Relaxed surfaces of AlBiCdTe (Pmn21)

Miller indices refer to the conventional cell with roughly a = 4.5 Å, b = 9.1 Å, c = 6.4 Å. A slab's termination, or an adsorbate's site, needn't be the most stable one. Unless it was free, the lattice is the bulk crystal's, which may come from another functional.

A (010) slab (4 Al, 4 Bi, 4 Cd and 4 Te atoms), relaxed in r2SCAN+rVV10:
16
Lattice="4.5136 0 0 0 6.4512 0 0 0 30.2951" pbc="T T F"
Te 0 1.373 7.07
Cd 2.257 2.854 7.864
Al 0 0.175 9.418
Bi 2.257 5.077 9.598
Bi 0 1.815 11.631
Al 2.257 3.378 11.745
Cd 0 6.443 13.81
Te 2.257 4.722 14.03
Te 0 1.497 16.266
Cd 2.257 3.218 16.485
Al 0 0.152 18.55
Bi 2.257 5.04 18.664
Bi 0 1.852 20.697
Al 2.257 3.401 20.877
Cd 0 6.079 22.431
Te 2.257 4.598 23.225
